Relaxed structures: F-43m GaSb(110) on Fm-3m HfO2(110)

3 cells of GaSb(110) on 4 of HfO2(110), with [1-1-2] along [1-10]; the film is strained by −4.8% and −4.8% in the plane and +3.4% along its normal. The learned potential PET-MAD placed the film on the substrate, for up to three pairs of terminations. DFT then relaxed up to 6 Å on each side of the interface, with the rest of the substrate held and the rest of the film rigid, and the same atoms of each slab alone.

The interface (33 Ga, 44 Hf, 88 O and 33 Sb atoms), relaxed in r2SCAN+rVV10:
198
Lattice="7.1247 0 0 0 10.0759 0 0 0 57.6" pbc="T T F"
O 1.782 1.212 6.978
O 5.344 1.212 6.978
O 1.782 3.824 6.975
O 5.344 3.824 6.975
O 1.782 6.25 6.978
O 5.344 6.25 6.978
O 1.782 8.862 6.975
O 5.344 8.862 6.975
Hf 0.001 5.034 7.233
Hf 3.563 5.034 7.233
Hf 0.001 10.072 7.233
Hf 3.563 10.072 7.233
Hf 1.783 2.517 8.63
Hf 5.345 2.517 8.63
Hf 1.783 7.554 8.63
Hf 5.345 7.554 8.63
O 0.001 1.262 8.803
O 3.563 1.262 8.803
O 0.002 3.763 8.801
O 3.564 3.763 8.801
O 0.001 6.3 8.803
O 3.563 6.3 8.803
O 0.002 8.801 8.801
O 3.564 8.801 8.801
O 1.782 1.262 10.582
O 5.344 1.262 10.582
O 1.782 3.783 10.582
O 5.344 3.783 10.582
O 1.782 6.3 10.582
O 5.344 6.3 10.582
O 1.782 8.821 10.582
O 5.344 8.821 10.582
Hf 3.561 0 10.654
Hf 7.124 0 10.654
Hf 3.561 5.038 10.654
Hf 7.124 5.038 10.654
O 0 1.259 12.368
O 3.562 1.259 12.368
Hf 1.781 2.519 12.368
Hf 5.343 2.519 12.368
O 0 3.779 12.368
O 3.562 3.779 12.368
O 0 6.297 12.368
O 3.562 6.297 12.368
Hf 1.781 7.557 12.368
Hf 5.343 7.557 12.368
O 0 8.816 12.368
O 3.562 8.816 12.368
Hf 0 0 14.149
Hf 3.562 0 14.149
O 1.781 1.259 14.149
O 5.343 1.259 14.149
O 1.781 3.779 14.149
O 5.343 3.779 14.149
Hf 0 5.038 14.149
Hf 3.562 5.038 14.149
O 1.781 6.297 14.149
O 5.343 6.297 14.149
O 1.781 8.816 14.149
O 5.343 8.816 14.149
O 0 1.259 15.93
O 3.562 1.259 15.93
Hf 1.781 2.519 15.93
Hf 5.343 2.519 15.93
O 0 3.779 15.93
O 3.562 3.779 15.93
O 0 6.297 15.93
O 3.562 6.297 15.93
Hf 1.781 7.557 15.93
Hf 5.343 7.557 15.93
O 0 8.816 15.93
O 3.562 8.816 15.93
Hf 0 0 17.711
Hf 3.562 0 17.711
O 1.781 1.259 17.711
O 5.343 1.259 17.711
O 1.781 3.779 17.711
O 5.343 3.779 17.711
Hf 0 5.038 17.711
Hf 3.562 5.038 17.711
O 1.781 6.297 17.711
O 5.343 6.297 17.711
O 1.781 8.816 17.711
O 5.343 8.816 17.711
O 0 1.259 19.493
O 3.562 1.259 19.493
Hf 1.781 2.519 19.493
Hf 5.343 2.519 19.493
O 0 3.779 19.493
O 3.562 3.779 19.493
O 0 6.297 19.493
O 3.562 6.297 19.493
Hf 1.781 7.557 19.493
Hf 5.343 7.557 19.493
O 0 8.816 19.493
O 3.562 8.816 19.493
O 5.341 1.042 21.133
O 5.341 6.073 21.134
O 1.769 3.65 21.204
Hf 3.6 10.037 21.216
Hf 7.091 10.035 21.219
O 1.784 1.118 21.329
Hf 0.006 5.075 21.306
Hf 3.562 5.052 21.267
O 1.794 6.151 21.328
O 5.356 8.636 21.33
O 1.766 8.657 21.289
O 5.34 3.605 21.442
Hf 1.768 2.492 22.938
O 3.666 1.442 23.02
O 7.016 1.426 23.011
O 3.675 6.545 23.024
O 7.044 6.555 23.012
O 0.046 9.041 23.122
O 3.519 9.033 23.078
O 3.26 3.976 23.234
Hf 1.768 7.653 23.237
Hf 5.351 2.642 23.305
O 0.27 3.955 23.267
Hf 5.366 7.779 23.292
Hf 0.006 0.221 24.722
Hf 3.534 0.2 24.684
O 1.769 1.475 24.731
O 5.297 4.036 24.694
Hf 3.715 5.326 24.719
O 1.81 6.125 24.737
O 5.31 9.069 24.846
Hf 7.009 5.251 24.866
O 1.811 8.99 24.902
O 5.361 1.39 25.004
O 5.341 6.496 24.986
O 0.318 4.469 26.535
Sb 6.333 8.008 27.634
Sb 1.657 1.319 27.74
Sb 3.674 4.796 27.715
Ga 1.254 3.907 27.993
Ga 6.453 0.388 28.394
Ga 3.974 7.259 28.38
Ga 4.797 4.078 30.029
Ga 0.043 7.401 30.095
Ga 2.413 0.689 30.173
Sb 4.89 1.489 30.171
Sb 0.125 4.815 30.172
Sb 2.506 8.2 30.287
Sb 3.697 4.791 32.349
Ga 6 0.695 32.422
Sb 1.321 1.496 32.413
Ga 1.226 4.066 32.411
Sb 6.093 8.193 32.376
Ga 3.661 7.358 32.469
Ga 2.429 0.688 34.641
Sb 4.871 1.479 34.64
Ga 4.803 4.047 34.641
Sb 0.122 4.838 34.64
Ga 0.054 7.405 34.641
Sb 2.497 8.197 34.64
Ga 5.991 0.688 36.875
Sb 1.309 1.479 36.875
Ga 1.241 4.047 36.875
Sb 3.684 4.838 36.875
Ga 3.616 7.405 36.875
Sb 6.059 8.197 36.875
Ga 2.429 0.688 39.109
Sb 4.871 1.479 39.109
Ga 4.803 4.047 39.109
Sb 0.122 4.838 39.109
Ga 0.054 7.405 39.109
Sb 2.497 8.197 39.109
Ga 5.991 0.688 41.344
Sb 1.309 1.479 41.344
Ga 1.241 4.047 41.344
Sb 3.684 4.838 41.344
Ga 3.616 7.405 41.344
Sb 6.059 8.197 41.344
Ga 2.429 0.688 43.579
Sb 4.871 1.479 43.578
Ga 4.803 4.047 43.579
Sb 0.122 4.838 43.578
Ga 0.054 7.405 43.579
Sb 2.497 8.197 43.578
Ga 6.011 0.677 45.776
Sb 1.336 1.462 45.848
Ga 1.261 4.035 45.776
Sb 3.711 4.821 45.848
Ga 3.636 7.394 45.776
Sb 6.086 8.18 45.848
Sb 4.878 1.478 47.989
Sb 0.128 4.836 47.989
Sb 2.503 8.195 47.989
Ga 2.409 0.703 48.172
Ga 4.784 4.061 48.172
Ga 0.035 7.42 48.172
Ga 6.4 0.392 49.776
Ga 1.65 3.751 49.776
Ga 4.025 7.109 49.776
Sb 1.527 1.32 50.612
Sb 3.902 4.679 50.612
Sb 6.277 8.037 50.612

The strained slab of F-43m GaSb(110) alone (33 Ga and 33 Sb atoms), relaxed in r2SCAN+rVV10:
66
Lattice="7.1247 0 0 0 10.0759 0 0 0 38.4" pbc="T T F"
Sb 1.5 1.371 7.696
Sb 3.874 4.73 7.696
Sb 6.249 8.089 7.697
Ga 6.359 0.454 8.516
Ga 1.609 3.812 8.516
Ga 3.984 7.171 8.516
Ga 2.369 0.748 10.14
Ga 4.744 4.107 10.139
Ga 7.119 7.466 10.14
Sb 4.837 1.524 10.324
Sb 0.088 4.882 10.323
Sb 2.463 8.241 10.324
Ga 5.98 0.718 12.535
Sb 1.308 1.504 12.456
Ga 1.231 4.076 12.535
Sb 3.683 4.862 12.456
Ga 3.606 7.435 12.535
Sb 6.058 8.221 12.456
Ga 2.399 0.731 14.731
Sb 4.842 1.522 14.73
Ga 4.774 4.09 14.731
Sb 0.092 4.881 14.73
Ga 0.024 7.448 14.731
Sb 2.467 8.239 14.73
Ga 5.961 0.731 16.965
Sb 1.28 1.522 16.965
Ga 1.212 4.09 16.965
Sb 3.654 4.881 16.965
Ga 3.587 7.448 16.965
Sb 6.029 8.239 16.965
Ga 2.399 0.731 19.2
Sb 4.842 1.522 19.2
Ga 4.774 4.09 19.2
Sb 0.092 4.881 19.2
Ga 0.024 7.448 19.2
Sb 2.467 8.239 19.2
Ga 5.961 0.731 21.434
Sb 1.28 1.522 21.434
Ga 1.212 4.09 21.434
Sb 3.654 4.881 21.434
Ga 3.587 7.448 21.434
Sb 6.029 8.239 21.434
Ga 2.399 0.731 23.669
Sb 4.842 1.522 23.668
Ga 4.774 4.09 23.669
Sb 0.092 4.881 23.668
Ga 0.024 7.448 23.669
Sb 2.467 8.239 23.668
Ga 5.981 0.72 25.866
Sb 1.307 1.505 25.938
Ga 1.231 4.078 25.866
Sb 3.682 4.864 25.938
Ga 3.606 7.437 25.866
Sb 6.057 8.223 25.938
Sb 4.848 1.521 28.079
Sb 0.099 4.879 28.079
Sb 2.474 8.238 28.079
Ga 2.38 0.745 28.263
Ga 4.755 4.104 28.263
Ga 0.005 7.463 28.263
Ga 6.37 0.435 29.867
Ga 1.621 3.794 29.867
Ga 3.995 7.152 29.867
Sb 1.498 1.363 30.702
Sb 3.872 4.722 30.702
Sb 6.247 8.08 30.702
